Relaxed structures: amorphous Si39Al30Mg19Ta12 oxynitride with 20% N

A learned potential made each cell by melting and quenching, and set its density. DFT then relaxed only the atoms.

A cell of the glass (Al10Mg6N10O40Si12Ta4), relaxed in r2SCAN:
82
Lattice="10.1226 0 0 0 10.1226 0 0 0 10.1226" pbc="T T T"
N 9.856 1.921 0.144
Ta 5.508 9.998 0.123
Mg 8.238 6.224 0.204
O 3.921 0.889 0.293
Ta 9.918 9.651 0.284
O 6.426 5.275 0.556
Si 8.238 1.667 0.74
O 5.075 8.25 0.749
Ta 0.512 3.7 0.884
N 2.507 3.27 1.024
Si 3.087 4.92 1.155
O 1.607 5.572 1.301
O 0.925 8.731 1.306
Si 3.683 2.1 1.436
O 4.976 3.03 1.368
O 8.701 0.319 1.644
Al 6.344 3.948 1.723
O 7.67 2.768 1.766
O 6.097 0.282 1.97
O 8.892 6.775 1.982
Al 4.993 7.264 2.201
O 4.104 5.654 2.281
Mg 0.681 6.975 2.251
O 0.054 3.701 2.651
O 3.611 1.298 2.902
O 6.489 7.065 2.981
Al 4.916 0.131 3.287
Si 8.023 6.882 3.326
Mg 7.625 1.04 3.398
O 4.282 8.514 3.411
O 6.044 4.235 3.54
O 2.729 3.949 3.794
Al 1.03 4.348 3.968
Al 4.285 4.691 4.106
O 0.849 6.114 4.085
O 8.224 5.505 4.208
O 8.591 8.144 4.179
O 8.068 2.789 4.509
O 6.021 0.543 4.585
Si 7.323 4.233 4.619
O 9.224 0.465 4.747
O 4.265 6.253 4.87
Si 4.011 7.831 4.939
Mg 2.717 2.336 5.038
O 2.426 8.08 5.307
Si 8.981 9.104 5.433
Al 9.35 2.084 5.548
N 0.7 3.276 5.47
O 4.421 3.339 5.556
Al 1.11 6.93 5.594
N 4.871 8.669 6.09
O 2.302 0.764 6.208
N 6.802 4.407 6.231
N 0.119 8.365 6.321
Al 6.071 10.05 6.271
O 7.686 9.244 6.431
Si 5.489 3.41 6.763
O 1.635 5.625 6.795
Si 0.707 4.229 6.891
O 9.356 4.933 7.04
O 6.172 1.822 7.082
Ta 1.686 9.387 7.062
N 8.949 1.723 7.305
Si 7.841 4.819 7.556
Si 4.583 8.271 7.727
O 4.88 6.702 8.08
Mg 7.56 8.191 8.1
N 2.888 8.338 8.061
Si 7.512 1.972 8.153
O 1.141 3.329 8.177
O 4.986 3.995 8.153
Mg 2.882 6.244 8.264
O 7.444 6.169 8.377
N 5.756 9.343 8.388
Al 0.22 1.856 8.466
O 7.581 3.568 8.591
O 0.784 0.12 8.681
Al 5.381 5.382 9.194
N 7.193 1.127 9.63
O 8.803 8.376 9.652
O 3.693 5.455 9.878
O 9.609 4.884 10.088

A cell of the glass (Al10Mg6N10O40Si12Ta4), relaxed in r2SCAN:
82
Lattice="10.1226 0 0 0 10.1226 0 0 0 10.1226" pbc="T T T"
Si 2.211 8.811 0.111
Al 4.239 1.081 0.246
O 2.627 2.003 0.225
O 6.529 4.748 0.234
O 9.91 5.478 0.331
Si 6.84 3.23 0.565
O 3.548 9.605 0.627
Al 7.905 9.182 0.763
O 9.021 7.878 0.932
O 8.619 0.628 1.092
Si 9.33 2.08 1.115
N 1.71 7.415 1.05
N 5.518 2.165 1.19
Ta 3.139 5.946 1.292
Si 0.051 6.814 1.276
O 1.946 4.517 1.64
Al 1.974 2.793 1.732
N 8.157 3.132 1.688
Mg 6.056 5.818 1.677
O 4.577 7.159 1.898
O 6.608 9.249 1.974
O 4.518 4.56 2.132
O 0.496 1.879 2.284
Si 4.755 3.003 2.526
Mg 6.961 1.102 2.665
O 3.277 2.311 2.819
Al 5.234 8.561 2.842
O 10.025 6.341 2.871
Mg 8.788 4.671 3.177
O 7.027 5.573 3.334
Al 0.112 0.719 3.671
O 0.539 9.13 3.73
O 5.67 2.632 3.828
O 4.529 9.833 3.788
N 8.451 0.966 4.098
O 2.459 6.726 4.337
O 5.636 7.59 4.36
Mg 3.393 1.112 4.481
Si 6.098 6.043 4.592
Ta 0.718 7.466 4.589
O 1.306 1.401 4.98
O 9.563 3.423 4.961
N 4.792 5.032 4.975
O 2.212 4.344 5.096
Si 3.225 5.577 5.361
Al 5.337 3.301 5.514
O 9.562 6.315 5.548
Mg 4.789 8.945 5.595
Ta 8.579 1.909 5.67
Al 1.087 3.231 5.672
O 7.04 5.932 5.9
O 4.004 2.309 6.053
O 3.174 10.007 6.211
N 1.122 8.275 6.331
Al 1.275 0.057 6.474
N 6.9 2.641 6.494
O 9.662 0.811 6.739
Si 8.399 6.201 6.699
N 3.267 6.373 6.9
O 6.219 9.395 6.924
Al 3.619 1.183 7.318
O 0.875 3.542 7.389
Si 1.915 7.263 7.513
O 8.195 7.587 7.514
Si 6.982 3.768 7.844
O 5.524 4.451 7.765
N 8.421 4.8 7.795
O 1.905 1.13 7.943
Si 6.807 8.317 8.014
Mg 6.568 0.881 8.146
O 0.835 6.148 8.128
Al 4.61 5.92 8.171
O 5.715 7.232 8.433
O 4.689 1.11 8.672
Ta 0.007 4.541 8.743
O 2.44 8.248 8.712
O 7.169 2.649 9.111
O 7.22 9.351 9.242
Si 1.322 1.392 9.46
O 3.682 5.681 9.707
N 0.122 2.562 9.834
O 1.062 10.015 10.072

A cell of the glass (Al9Mg6N10O38Si13Ta3), relaxed in r2SCAN:
79
Lattice="10.017 0 0 0 10.017 0 0 0 10.017" pbc="T T T"
O 3.497 9.085 0.013
O 4.279 6.653 0.205
Mg 3.117 2.635 0.38
O 3.075 4.569 0.372
O 1.146 9.519 0.785
Al 9.365 9.546 0.839
Al 6.854 3.337 0.915
O 5.19 2.681 1.197
Ta 2.956 6.23 1.54
O 5.529 8.434 1.618
Mg 9.288 6.504 1.686
O 8.46 8.333 1.725
Al 3.914 9.061 1.81
O 9.343 0.89 2.006
O 1.828 2.741 2.051
O 3.77 0.761 2.224
Mg 1.363 0.887 2.227
O 1.206 5.386 2.171
Si 5.153 1.673 2.489
Al 6.935 8.863 2.526
N 6.556 0.69 2.584
N 7.745 3.117 2.572
O 4.123 5.362 2.716
N 2.789 7.839 2.685
Si 8.046 1.447 2.915
Si 1.362 3.953 3.001
O 8.366 5.751 3.237
Si 8.462 4.178 3.65
O 4.878 2.785 3.696
O 10.009 3.678 3.791
O 7.297 8.389 4.239
O 2.345 4.161 4.308
O 8.466 0.85 4.418
Ta 4.263 4.428 4.448
Si 2.686 7.987 4.446
O 3.715 9.221 4.753
Mg 7.484 6.459 4.929
O 1.204 8.425 4.97
O 7.906 4.218 5.176
O 5.609 5.867 5.255
N 3.163 6.526 5.331
Si 7.698 9.664 5.281
O 6.269 0.283 5.72
O 4.266 3.578 6.099
Al 4.736 9.621 6.081
Mg 1.651 5.404 6.199
Si 4.556 6.663 6.293
N 8.643 8.946 6.544
O 1.466 1.786 6.608
Al 0.495 8.476 6.607
Al 8.016 3.729 6.845
O 4.96 8.097 6.897
O 3.937 0.882 7.186
O 0.539 6.822 7.163
Al 4.859 2.473 7.278
O 6.627 2.641 7.406
O 7.883 5.304 7.542
Si 2.284 0.83 7.646
N 9.085 2.435 7.692
O 4.494 5.734 7.651
Si 0.752 2.764 7.805
N 1.138 4.367 7.869
N 1.749 9.268 7.907
Si 7.978 8.893 8.17
O 7.027 0.242 8.318
Si 7.695 1.748 8.414
Al 0.588 5.921 8.673
O 4.345 3.098 8.802
N 7.12 7.57 8.806
O 1.838 1.828 8.946
Si 7.642 5.977 9.007
O 9.194 9.308 9.169
Ta 4.675 4.935 9.315
Si 1.948 8.737 9.541
Mg 5.374 8.196 9.605
O 9.15 5.914 9.774
O 1.608 7.106 9.793
O 7.624 2.155 9.946
N 6.541 4.919 9.921

A cell of the glass (Al9Mg6N9O40Si12Ta4), relaxed in r2SCAN:
80
Lattice="10.0556 0 0 0 10.0556 0 0 0 10.0556" pbc="T T T"
Si 7.815 6.855 0.011
Ta 1.02 5.885 0.157
N 1.932 1.236 0.332
O 0.209 4.274 0.535
O 6.92 8.034 0.714
Al 0.096 0.781 0.828
O 2.846 5.21 0.75
Si 6.925 4.017 0.9
O 4.633 9.263 0.94
Mg 2.689 9.139 1.04
O 5.304 4.181 1.116
N 7.697 5.555 1.149
O 1.474 7.18 1.596
O 0.442 9.39 1.709
Si 5.648 8.298 1.76
Si 2.091 1.803 1.965
Al 9.504 3.53 1.962
O 7.704 3.242 2.15
N 4.804 6.876 2.228
N 0.37 1.97 2.341
Ta 3.944 5.275 2.393
O 3.126 2.941 2.49
Si 0.446 8.026 2.543
Si 8.368 5.934 2.692
O 9.009 7.421 2.683
O 2.797 0.551 2.779
O 9.652 4.953 3.009
O 6.282 9.116 3.021
O 5.626 1.597 3.575
Al 3.872 1.725 3.691
O 2.478 5.448 3.7
O 8.119 0.885 3.79
Mg 6.492 3.38 3.925
O 7.307 5.703 3.885
Si 6.623 0.315 3.985
O 1.121 8.125 4.017
Al 9.736 1.426 4.083
O 4.778 4.45 4.114
Mg 0.739 4.741 4.627
O 9.862 2.957 4.927
Al 3.497 5.182 5.147
O 0.381 0.252 5.239
O 3.408 1.895 5.315
Si 1.244 8.945 5.41
Si 7.507 5.511 5.521
O 6.316 10.008 5.51
O 7.408 3.872 5.675
O 2.776 9.267 5.96
O 2.187 4.361 6.08
N 9.034 5.965 6.07
O 3.471 6.667 6.067
O 6.189 6.19 6.166
Al 8.926 3.189 6.405
Al 2.983 0.856 6.563
N 0.804 8.117 6.85
Al 6.716 9.525 7.099
O 8.378 1.754 7.197
O 8.363 8.838 7.201
Mg 9.727 0.33 7.374
Ta 2.59 7.461 7.505
O 1.451 1.187 7.587
O 0.066 3.789 7.563
Si 1.568 4.289 7.573
Ta 9.198 7.134 7.585
O 5.464 8.308 7.605
Si 5.855 6.706 7.69
O 3.766 1.054 8.215
N 1.641 5.865 8.308
O 4.617 5.938 8.365
O 6.456 0.479 8.516
N 7.352 6.561 8.471
O 2.567 3.361 8.594
Si 2.38 1.695 8.833
Al 7.682 1.674 8.834
O 2.93 8.482 9.036
Mg 4.816 9.582 9.085
Mg 4.119 4.518 9.508
O 9.088 0.904 9.582
O 7.17 3.186 9.599
N 9.525 7.014 9.676

A cell of the glass (Al10Mg6N10O40Si12Ta4), relaxed in r2SCAN:
82
Lattice="10.1226 0 0 0 10.1226 0 0 0 10.1226" pbc="T T T"
O 8.934 3.898 0.017
O 2.773 5.106 0.306
Mg 0.784 4.541 0.548
Al 7.003 6.889 0.648
O 4.794 9.093 0.631
Ta 9.329 2.303 0.93
O 0.436 7.876 0.886
O 5.505 5.998 1.095
Si 7.301 10.109 1.213
O 0.969 2.68 1.285
O 8.808 0.535 1.487
O 7.293 8.488 1.543
O 2.527 9.943 1.631
Si 3.691 8.842 1.736
Ta 3.939 5.566 1.857
N 2.998 7.264 1.951
Mg 2.525 1.784 2.07
O 0.301 5.465 2.292
O 7.719 6.214 2.27
O 3.59 3.642 2.425
Al 0.932 7.133 2.407
N 8.238 3.141 2.518
N 6.452 0.738 2.631
Al 8.766 4.941 2.939
Al 7.824 7.741 3.124
O 4.462 8.929 3.25
Si 7.09 2.234 3.363
O 9.536 7.973 3.4
N 4.085 5.735 3.937
O 1.715 7.962 3.855
Si 5.785 9.803 3.876
O 2.462 1.865 4.011
O 5.803 3.001 4.069
Al 3.46 7.531 4.143
O 6.85 8.645 4.244
Ta 3.891 3.886 4.374
N 0.19 0.248 4.513
Si 0.398 8.683 4.513
O 8.594 5.452 4.633
O 7.802 1.689 4.842
Si 1.46 1.314 5.14
O 5.185 0.481 5.195
O 2.336 4.068 5.355
Si 9.111 0.993 5.551
O 3.557 8.325 5.684
O 0.149 2.165 5.953
Mg 6.153 2.252 6.021
O 0.323 8.134 5.981
Si 8.861 5.668 6.198
O 4.784 3.727 6.302
Al 3.866 9.957 6.31
N 2.28 0.801 6.524
O 0.253 5.45 6.6
O 5.408 6.334 6.792
O 8.203 7.144 6.833
N 8.618 0.102 6.927
Al 1.692 4.582 6.886
Al 9.256 8.532 7.129
O 7.842 4.858 7.171
Si 4.753 4.945 7.41
Mg 3.949 7.558 7.411
N 3.126 5.479 7.727
O 7.054 2.099 7.754
Al 6.856 6.34 7.844
O 4.672 9.433 7.78
Ta 1.083 1.577 8.058
O 1.481 3.368 8.172
Si 7.996 0.915 8.382
O 5.81 4.757 8.643
Mg 7.556 3.74 8.696
O 10.032 8.449 8.69
N 9.435 1.53 9.078
O 6.29 7.51 9.116
Si 2.476 6.12 9.158
O 2.819 7.685 9.156
Al 5.605 9.169 9.21
O 2.092 0.804 9.314
O 0.807 5.982 9.263
N 7.024 0.17 9.64
Si 9.88 7.199 9.693
O 8.442 6.524 9.771
Mg 1.675 9.175 9.991

A cell of the glass (Al9Mg6N10O38Si13Ta3), relaxed in r2SCAN:
79
Lattice="10.017 0 0 0 10.017 0 0 0 10.017" pbc="T T T"
O 4.049 3.776 0.119
Si 9.315 4.077 0.411
O 0.34 8.818 0.839
N 8.393 5.512 0.94
Ta 8.431 8.64 0.997
O 7.758 0.301 1.051
Mg 2.346 3.192 1.059
Al 4.876 5.004 1.086
Al 4.734 0.768 1.167
O 3.053 1.268 1.407
Si 3.688 7.989 1.443
N 0.3 3.257 1.502
O 3.995 6.446 1.543
O 4.971 9.036 1.593
Mg 1.594 0.07 2.053
O 6.055 4.697 2.336
O 7.581 7.823 2.488
O 5.433 1.552 2.561
O 2.691 8.467 2.616
O 3.348 3.913 2.674
Al 8.234 6.11 2.746
O 8.053 2.615 2.804
O 0.029 0.826 2.91
Si 9.694 2.474 2.855
Mg 6.157 9.031 3.423
Si 6.768 1.882 3.502
Mg 3.678 2.055 3.49
O 9.758 6.611 3.454
Si 6.057 4.639 3.947
O 2.396 0.567 4.052
Si 3.262 4.705 4.079
O 7.128 0.483 4.154
O 7.369 5.596 4.314
O 2.04 5.688 4.289
N 0.398 2.8 4.379
Al 2.914 8.925 4.353
O 4.682 5.39 4.483
Al 0.702 0.945 4.622
N 6.06 3.055 4.571
Si 0.818 6.7 4.63
O 4.647 8.876 4.862
O 1.537 8.097 4.986
O 2.994 3.426 5.103
Si 1.432 3.159 5.62
O 9.68 0.017 5.68
O 0.076 6.26 6.035
Al 6.391 2.367 6.24
Mg 8.119 6.137 6.175
O 1.591 1.648 6.276
O 5.537 0.885 6.458
Si 4.825 9.472 6.458
O 8.012 2.914 6.696
O 3.221 9.698 6.762
O 1.125 4.106 6.856
O 8.071 8.002 6.873
Ta 9.531 9.357 7.344
Si 2.337 0.854 7.51
N 5.461 8.404 7.617
O 5.916 3.278 7.827
Ta 0.933 5.717 7.848
O 2.679 6.153 8.026
Si 7.62 3.7 8.059
N 7.902 5.367 8.078
Si 7.065 8.604 8.065
N 1.099 0.046 8.332
N 7.976 0.077 8.307
O 3.25 1.888 8.305
O 0.359 7.608 8.327
Mg 4.351 6.994 8.666
Al 4.663 2.662 8.936
O 0.473 4.788 9.417
Al 1.37 8.604 9.409
N 8.204 3.021 9.52
N 7.53 7.775 9.543
Al 7.473 1.329 9.628
Si 7.409 6.03 9.597
O 5.767 5.822 9.736
O 5.634 1.385 9.782
O 3.018 8.253 9.963
